Relaxed structures from a DFT study of Sn on Si's site at the 90° Shockley partial in Si (Fd-3m)

They can include metastable forms and reference structures, such as a clean host or a free molecule. Learned potentials proposed many of the starting structures, and made any amorphous part.

The defect in the dipole's cell (Si575Sn, charge +2), relaxed in r2SCAN:
576
Lattice="18.8433 -18.9121 -0.0004 21.0148 18.9121 -0.0003 0 0 15.3992" pbc="T T T"
Si 23.079 -12.992 0.045
Si 18.669 -12.201 0.041
Si 25.255 -12.16 0.035
Si 11.942 -9.824 0.035
Si 14.177 -9.033 0
Si 9.705 -5.786 0.049
Si 26.255 9.063 0.002
Si 21.786 9.852 -0.002
Si 28.495 9.86 0.036
Si 15.167 12.168 0.036
Si 21.754 12.215 0.043
Si 17.342 13.003 0.046
Si 21.006 -16.151 0.106
Si 16.562 -15.345 0.097
Si 16.453 -12.983 0.05
Si 7.475 -6.653 0.054
Si 9.695 -3.372 0.069
Si 31.774 -2.879 0.126
Si 5.068 -2.749 0.112
Si 35.364 2.764 0.114
Si 8.645 2.893 0.128
Si 30.91 3.448 0.089
Si 4.343 3.566 0.103
Si 30.75 5.838 0.054
Si 32.97 6.699 0.055
Si 23.97 13 0.051
Si 17.238 15.358 0.104
Si 23.868 15.361 0.097
Si 19.418 16.163 0.107
Si 37.942 -0.39 0.198
Si 2.479 0.402 0.198
Si 4.735 -0.394 0.264
Si 35.687 0.407 0.266
Si 31.327 -0.599 0.535
Si 9.087 0.616 0.533
Si 29.059 -0.652 1.431
Si 11.357 0.624 1.421
Si 15.743 -0.396 1.684
Si 22.414 -0.383 1.747
Si 18.004 0.394 1.745
Si 24.676 0.405 1.686
Si 26.369 -5.928 1.838
Si 26.433 -3.59 1.799
Si 13.148 -3.472 1.822
Si 19.9 -3.538 1.821
Si 28.655 -2.926 1.795
Si 15.448 -2.742 1.814
Si 22.134 -2.735 1.81
Si 18.283 2.745 1.809
Si 24.939 2.759 1.838
Si 11.774 2.906 1.779
Si 13.988 3.593 1.795
Si 20.517 3.551 1.821
Si 14.052 5.931 1.839
Si 15.296 -9.828 1.931
Si 21.944 -9.843 1.916
Si 28.519 -9.801 1.86
Si 17.527 -9.05 1.917
Si 24.142 -9.04 1.904
Si 30.738 -6.792 1.855
Si 17.559 -6.686 1.873
Si 24.163 -6.695 1.862
Si 13.085 -5.852 1.878
Si 19.791 -5.899 1.862
Si 20.63 5.913 1.866
Si 27.325 5.907 1.906
Si 16.257 6.702 1.861
Si 22.861 6.704 1.875
Si 9.685 6.795 1.856
Si 16.281 9.048 1.905
Si 22.899 9.069 1.919
Si 11.904 9.804 1.86
Si 18.477 9.854 1.917
Si 25.129 9.852 1.931
Si 17.695 -16.138 2.03
Si 19.896 -15.349 2.022
Si 13.098 -13.001 1.988
Si 19.782 -12.991 1.972
Si 15.323 -12.199 1.971
Si 21.983 -12.2 1.963
Si 10.815 -9.018 1.962
Si 10.827 -6.616 1.962
Si 32.916 -5.979 1.964
Si 6.319 -5.886 1.984
Si 32.853 -3.646 2.038
Si 6.244 -3.514 2.023
Si 34.986 -2.757 2.04
Si 8.466 -2.65 2.03
Si 5.436 2.766 2.039
Si 27.197 3.549 1.957
Si 34.221 3.54 2.043
Si 7.567 3.658 2.04
Si 7.505 5.989 1.967
Si 29.599 6.637 1.967
Si 29.61 9.041 1.963
Si 18.44 12.211 1.965
Si 25.106 12.223 1.97
Si 20.64 13.004 1.973
Si 20.531 15.362 2.023
Si 22.732 16.153 2.03
Si 1.407 -0.398 2.117
Si 39.015 0.412 2.117
Si 32.016 2.674 2.067
Si 34.623 -0.409 2.215
Si 5.803 0.419 2.212
Si 8.082 -0.315 2.393
Si 32.346 0.324 2.393
Si 12.372 -0.307 3.414
Si 28.041 0.319 3.409
Si 25.75 -0.395 3.587
Si 14.665 0.403 3.585
Si 29.656 -3.766 3.742
Si 16.55 -3.537 3.746
Si 23.203 -3.527 3.738
Si 18.81 -2.752 3.742
Si 25.425 -2.74 3.713
Si 12.024 -2.647 3.739
Si 19.08 -0.399 3.677
Si 21.333 0.409 3.678
Si 14.996 2.746 3.713
Si 17.216 3.537 3.736
Si 10.771 3.754 3.728
Si 18.638 -9.836 3.847
Si 25.224 -9.827 3.834
Si 27.422 -9.053 3.787
Si 20.853 -9.047 3.835
Si 14.197 -6.664 3.808
Si 20.884 -6.686 3.792
Si 27.425 -6.734 3.768
Si 29.648 -6.067 3.773
Si 16.45 -5.901 3.793
Si 23.099 -5.886 3.781
Si 28.393 2.661 3.777
Si 21.59 2.763 3.752
Si 23.842 3.553 3.761
Si 17.323 5.896 3.782
Si 23.967 5.919 3.799
Si 10.777 6.058 3.77
Si 12.997 6.736 3.766
Si 19.536 6.7 3.793
Si 26.215 6.709 3.827
Si 13 9.056 3.788
Si 19.571 9.061 3.838
Si 15.197 9.834 3.833
Si 21.786 9.853 3.848
Si 16.457 -12.981 3.902
Si 23.079 -12.992 3.895
Si 18.673 -12.198 3.892
Si 25.255 -12.161 3.885
Si 11.929 -9.842 3.885
Si 14.168 -9.044 3.851
Si 7.476 -6.651 3.905
Si 9.706 -5.785 3.899
Si 9.695 -3.371 3.919
Si 30.731 3.392 3.924
Si 30.72 5.806 3.903
Si 32.951 6.672 3.906
Si 26.25 9.081 3.862
Si 28.494 9.864 3.887
Si 15.167 12.17 3.884
Si 21.754 12.215 3.893
Si 17.342 13.003 3.895
Si 23.97 13 3.901
Si 23.868 15.361 3.947
Si 21.006 -16.151 3.956
Si 16.573 -15.342 3.953
Si 31.776 -2.885 3.977
Si 5.068 -2.749 3.961
Si 37.944 -0.39 4.049
Si 2.479 0.403 4.048
Si 35.38 2.766 3.975
Si 8.645 2.893 3.977
Si 4.343 3.566 3.954
Si 17.238 15.358 3.955
Si 19.419 16.163 3.956
Si 4.735 -0.394 4.114
Si 35.69 0.406 4.117
Si 31.335 -0.605 4.381
Si 9.086 0.616 4.383
Si 29.06 -0.616 5.263
Si 11.357 0.624 5.27
Si 15.741 -0.397 5.534
Si 24.674 0.408 5.535
Si 26.434 -3.585 5.647
Si 28.649 -2.899 5.629
Si 22.413 -0.383 5.596
Si 18.001 0.393 5.595
Si 11.773 2.906 5.628
Si 13.987 3.592 5.643
Si 28.519 -9.802 5.711
Si 30.741 -6.797 5.709
Si 17.558 -6.688 5.722
Si 24.165 -6.692 5.711
Si 13.083 -5.853 5.728
Si 19.79 -5.9 5.712
Si 26.371 -5.924 5.687
Si 13.147 -3.473 5.671
Si 19.9 -3.538 5.671
Si 15.446 -2.743 5.664
Si 22.136 -2.735 5.659
Si 18.276 2.745 5.663
Si 24.969 2.755 5.668
Si 27.272 3.488 5.693
Si 20.506 3.552 5.676
Si 14.052 5.93 5.687
Si 20.628 5.914 5.717
Si 27.337 5.872 5.733
Si 16.257 6.702 5.709
Si 22.859 6.705 5.726
Si 9.685 6.795 5.706
Si 11.906 9.8 5.712
Si 13.09 -13.01 5.836
Si 19.784 -12.99 5.823
Si 15.317 -12.204 5.82
Si 21.984 -12.198 5.813
Si 15.292 -9.833 5.78
Si 21.946 -9.842 5.766
Si 17.524 -9.052 5.766
Si 10.813 -9.021 5.811
Si 24.143 -9.038 5.753
Si 10.826 -6.618 5.812
Si 32.918 -5.981 5.814
Si 6.319 -5.884 5.835
Si 7.505 5.988 5.817
Si 29.595 6.636 5.815
Si 16.281 9.048 5.753
Si 29.609 9.04 5.812
Si 22.897 9.071 5.77
Si 18.477 9.855 5.766
Si 25.125 9.862 5.787
Si 18.44 12.212 5.814
Si 25.104 12.23 5.824
Si 20.639 13.004 5.823
Si 17.7 -16.138 5.885
Si 19.9 -15.348 5.875
Si 32.856 -3.648 5.889
Si 6.244 -3.513 5.873
Si 34.986 -2.755 5.889
Si 8.466 -2.649 5.88
Si 31.959 2.664 5.885
Si 5.438 2.766 5.888
Si 34.183 3.529 5.875
Si 7.569 3.658 5.89
Si 20.531 15.363 5.873
Si 22.731 16.154 5.879
Si 1.407 -0.397 5.967
Si 39.016 0.412 5.968
Si 34.618 -0.407 6.064
Si 5.803 0.419 6.062
Si 8.083 -0.314 6.244
Si 32.337 0.325 6.243
Si 12.37 -0.308 7.264
Si 28.049 0.317 7.261
Si 25.754 -0.393 7.434
Si 14.663 0.403 7.434
Si 19.08 -0.398 7.526
Si 21.334 0.41 7.526
Si 27.423 -9.051 7.636
Si 20.884 -6.686 7.641
Si 27.426 -6.73 7.616
Si 29.646 -6.054 7.616
Si 16.45 -5.901 7.642
Si 23.099 -5.886 7.63
Si 29.651 -3.748 7.579
Si 16.55 -3.537 7.595
Si 23.204 -3.527 7.588
Si 18.811 -2.751 7.591
Si 25.426 -2.738 7.563
Si 12.023 -2.648 7.588
Si 14.99 2.747 7.563
Si 28.399 2.659 7.592
Si 21.604 2.763 7.593
Si 17.208 3.538 7.586
Si 23.864 3.552 7.595
Si 10.772 3.753 7.578
Si 17.321 5.897 7.632
Si 23.97 5.917 7.645
Si 10.777 6.057 7.62
Si 12.998 6.731 7.616
Si 19.533 6.702 7.643
Si 13.003 9.049 7.637
Si 23.081 -12.991 7.744
Si 18.67 -12.2 7.741
Si 25.256 -12.159 7.734
Si 11.928 -9.845 7.735
Si 18.636 -9.837 7.696
Si 25.225 -9.825 7.684
Si 14.166 -9.045 7.7
Si 20.852 -9.048 7.685
Si 14.196 -6.665 7.657
Si 9.705 -5.786 7.748
Si 26.223 6.685 7.66
Si 19.569 9.063 7.688
Si 26.254 9.066 7.702
Si 15.199 9.832 7.682
Si 21.783 9.854 7.698
Si 28.493 9.863 7.736
Si 15.169 12.167 7.733
Si 21.752 12.217 7.743
Si 17.343 13.003 7.745
Si 21.011 -16.151 7.805
Si 16.556 -15.345 7.797
Si 16.453 -12.983 7.75
Si 7.475 -6.652 7.754
Si 9.694 -3.372 7.769
Si 31.777 -2.885 7.826
Si 5.068 -2.749 7.812
Si 35.356 2.763 7.813
Si 8.646 2.892 7.828
Si 30.729 3.387 7.773
Si 4.347 3.567 7.803
Si 30.717 5.802 7.75
Si 32.947 6.669 7.754
Si 23.967 13.007 7.751
Si 17.238 15.358 7.804
Si 23.867 15.366 7.797
Si 19.418 16.164 7.806
Si 37.942 -0.389 7.898
Si 2.48 0.403 7.899
Si 4.736 -0.394 7.964
Si 35.685 0.406 7.966
Si 31.335 -0.606 8.232
Si 9.087 0.616 8.233
Si 29.062 -0.618 9.117
Si 11.357 0.624 9.121
Si 15.74 -0.397 9.383
Si 22.413 -0.383 9.444
Si 18 0.394 9.444
Si 24.674 0.408 9.381
Si 30.742 -6.8 9.547
Si 26.371 -5.925 9.536
Si 26.434 -3.586 9.496
Si 13.147 -3.474 9.521
Si 19.9 -3.538 9.519
Si 28.649 -2.903 9.478
Si 15.446 -2.742 9.513
Si 22.135 -2.735 9.507
Si 18.276 2.745 9.506
Si 24.969 2.754 9.513
Si 11.773 2.906 9.48
Si 27.272 3.488 9.505
Si 13.987 3.592 9.497
Si 20.507 3.553 9.514
Si 14.052 5.931 9.539
Si 15.292 -9.833 9.629
Si 21.945 -9.842 9.614
Si 28.519 -9.803 9.559
Si 17.524 -9.053 9.616
Si 24.143 -9.038 9.603
Si 17.558 -6.688 9.571
Si 24.165 -6.693 9.56
Si 13.083 -5.853 9.577
Si 19.79 -5.9 9.561
Si 20.628 5.914 9.563
Si 27.337 5.871 9.579
Si 16.257 6.703 9.561
Si 22.86 6.706 9.572
Si 9.685 6.794 9.555
Si 16.28 9.048 9.605
Si 22.897 9.071 9.617
Si 11.906 9.798 9.556
Si 18.476 9.855 9.617
Si 25.125 9.862 9.625
Si 17.7 -16.138 9.724
Si 19.899 -15.348 9.719
Si 13.09 -13.011 9.684
Si 19.784 -12.99 9.671
Si 15.317 -12.205 9.669
Si 21.984 -12.198 9.662
Si 10.813 -9.022 9.66
Si 10.826 -6.618 9.661
Si 32.919 -5.985 9.662
Si 6.319 -5.884 9.684
Si 32.857 -3.653 9.736
Si 6.244 -3.513 9.723
Si 34.986 -2.756 9.739
Si 8.466 -2.649 9.73
Si 31.957 2.662 9.737
Si 5.438 2.766 9.739
Si 34.181 3.528 9.725
Si 7.569 3.658 9.74
Si 7.505 5.988 9.666
Si 29.595 6.636 9.661
Si 29.609 9.04 9.661
Si 18.44 12.212 9.665
Si 25.104 12.23 9.667
Si 20.639 13.005 9.674
Si 20.53 15.363 9.724
Si 22.731 16.154 9.73
Si 1.406 -0.397 9.817
Si 39.014 0.412 9.817
Si 34.617 -0.408 9.915
Si 5.803 0.419 9.912
Si 8.083 -0.314 10.094
Si 32.336 0.323 10.094
Si 12.372 -0.307 11.114
Si 28.044 0.314 11.11
Si 25.749 -0.395 11.281
Si 14.665 0.403 11.285
Si 29.659 -3.773 11.416
Si 16.55 -3.537 11.444
Si 23.202 -3.528 11.436
Si 18.81 -2.752 11.44
Si 25.423 -2.74 11.411
Si 12.024 -2.647 11.438
Si 19.078 -0.399 11.374
Si 21.331 0.409 11.372
Si 14.996 2.747 11.414
Si 28.394 2.661 11.409
Si 21.59 2.763 11.434
Si 17.216 3.538 11.437
Si 23.842 3.554 11.429
Si 10.771 3.754 11.429
Si 18.637 -9.836 11.545
Si 25.224 -9.827 11.533
Si 27.422 -9.054 11.485
Si 14.167 -9.044 11.549
Si 20.852 -9.048 11.534
Si 14.197 -6.664 11.506
Si 20.884 -6.687 11.491
Si 27.426 -6.735 11.464
Si 29.651 -6.073 11.459
Si 16.45 -5.901 11.491
Si 23.098 -5.887 11.479
Si 17.323 5.896 11.482
Si 23.967 5.92 11.492
Si 10.777 6.058 11.47
Si 12.997 6.736 11.467
Si 19.537 6.7 11.493
Si 26.216 6.707 11.495
Si 13.001 9.055 11.488
Si 19.571 9.061 11.538
Si 26.251 9.08 11.543
Si 15.198 9.833 11.534
Si 21.786 9.853 11.548
Si 16.571 -15.343 11.639
Si 16.455 -12.982 11.598
Si 23.079 -12.992 11.594
Si 18.671 -12.199 11.589
Si 25.255 -12.161 11.584
Si 11.929 -9.843 11.584
Si 7.476 -6.651 11.604
Si 9.706 -5.785 11.598
Si 9.695 -3.371 11.618
Si 30.728 3.392 11.625
Si 30.719 5.805 11.597
Si 32.95 6.671 11.603
Si 28.495 9.864 11.585
Si 15.167 12.169 11.585
Si 21.753 12.215 11.592
Si 17.342 13.003 11.595
Si 23.969 13.001 11.601
Si 23.868 15.362 11.647
Si 21.005 -16.151 11.655
Si 31.779 -2.894 11.674
Si 5.067 -2.749 11.661
Si 37.941 -0.39 11.748
Si 2.479 0.403 11.748
Si 35.378 2.764 11.651
Si 8.645 2.893 11.679
Si 4.342 3.566 11.653
Si 17.237 15.358 11.654
Si 19.418 16.163 11.656
Si 4.735 -0.394 11.813
Si 35.686 0.407 11.816
Si 31.338 -0.617 12.082
Si 9.087 0.616 12.083
Si 29.059 -0.673 12.937
Si 11.357 0.624 12.97
Si 15.743 -0.396 13.234
Si 24.669 0.406 13.227
Si 27.195 3.539 13.246
Si 26.425 -3.596 13.343
Si 28.648 -2.943 13.31
Si 22.409 -0.383 13.292
Si 18.004 0.394 13.295
Si 24.937 2.758 13.343
Si 11.774 2.906 13.329
Si 13.988 3.593 13.345
Si 28.518 -9.801 13.41
Si 30.739 -6.794 13.404
Si 17.559 -6.686 13.421
Si 24.161 -6.697 13.409
Si 13.084 -5.852 13.427
Si 19.791 -5.9 13.41
Si 26.368 -5.933 13.384
Si 13.148 -3.473 13.371
Si 19.899 -3.538 13.369
Si 15.448 -2.742 13.363
Si 22.133 -2.736 13.357
Si 18.284 2.745 13.36
Si 20.517 3.551 13.37
Si 14.052 5.931 13.388
Si 20.63 5.913 13.414
Si 27.326 5.897 13.409
Si 16.257 6.702 13.41
Si 22.862 6.704 13.423
Si 9.685 6.796 13.405
Si 11.905 9.803 13.411
Si 13.096 -13.006 13.533
Si 19.782 -12.991 13.521
Si 15.321 -12.201 13.518
Si 21.982 -12.2 13.512
Si 15.295 -9.83 13.478
Si 21.943 -9.844 13.464
Si 17.526 -9.051 13.465
Si 10.815 -9.019 13.51
Si 24.141 -9.042 13.452
Si 10.826 -6.616 13.51
Si 32.917 -5.982 13.515
Si 6.319 -5.886 13.534
Si 7.505 5.989 13.516
Si 29.598 6.633 13.511
Si 16.281 9.048 13.455
Si 29.61 9.038 13.511
Si 22.899 9.069 13.468
Si 18.477 9.854 13.467
Si 25.129 9.853 13.48
Si 18.44 12.211 13.514
Si 25.106 12.224 13.52
Si 20.64 13.004 13.523
Si 17.694 -16.139 13.578
Si 19.895 -15.349 13.571
Si 32.855 -3.65 13.591
Si 6.244 -3.514 13.573
Si 34.985 -2.755 13.589
Si 8.466 -2.65 13.58
Si 32.007 2.67 13.564
Si 5.436 2.766 13.589
Si 34.216 3.533 13.559
Si 7.567 3.658 13.59
Si 20.53 15.363 13.573
Si 22.731 16.153 13.58
Si 1.406 -0.398 13.666
Si 39.014 0.412 13.666
Si 34.616 -0.407 13.764
Si 5.803 0.419 13.762
Si 8.082 -0.314 13.943
Si 32.335 0.328 13.943
Si 28.02 0.143 14.938
Si 12.372 -0.308 14.964
Si 25.718 -0.433 15.129
Si 14.665 0.403 15.134
Si 19.083 -0.397 15.226
Si 21.337 0.41 15.226
Si 27.422 -9.051 15.336
Si 20.879 -6.693 15.341
Si 27.425 -6.731 15.316
Si 29.646 -6.056 15.317
Si 16.455 -5.896 15.341
Si 23.092 -5.898 15.329
Si 29.65 -3.752 15.28
Si 16.554 -3.534 15.294
Si 23.189 -3.543 15.287
Si 25.406 -2.767 15.262
Si 18.813 -2.749 15.291
Si 12.024 -2.648 15.288
Si 14.996 2.747 15.263
Sn 28.434 2.654 15.3
Si 21.608 2.764 15.293
Si 17.216 3.537 15.286
Si 23.868 3.555 15.295
Si 10.771 3.754 15.278
Si 17.323 5.896 15.332
Si 23.969 5.918 15.345
Si 10.777 6.058 15.319
Si 12.997 6.735 15.317
Si 19.537 6.699 15.343
Si 13.001 9.054 15.338
Si 18.634 -9.839 15.396
Si 25.224 -9.825 15.383
Si 20.849 -9.052 15.384
Si 14.202 -6.656 15.356
Si 26.222 6.682 15.359
Si 19.571 9.061 15.387
Si 15.198 9.833 15.383
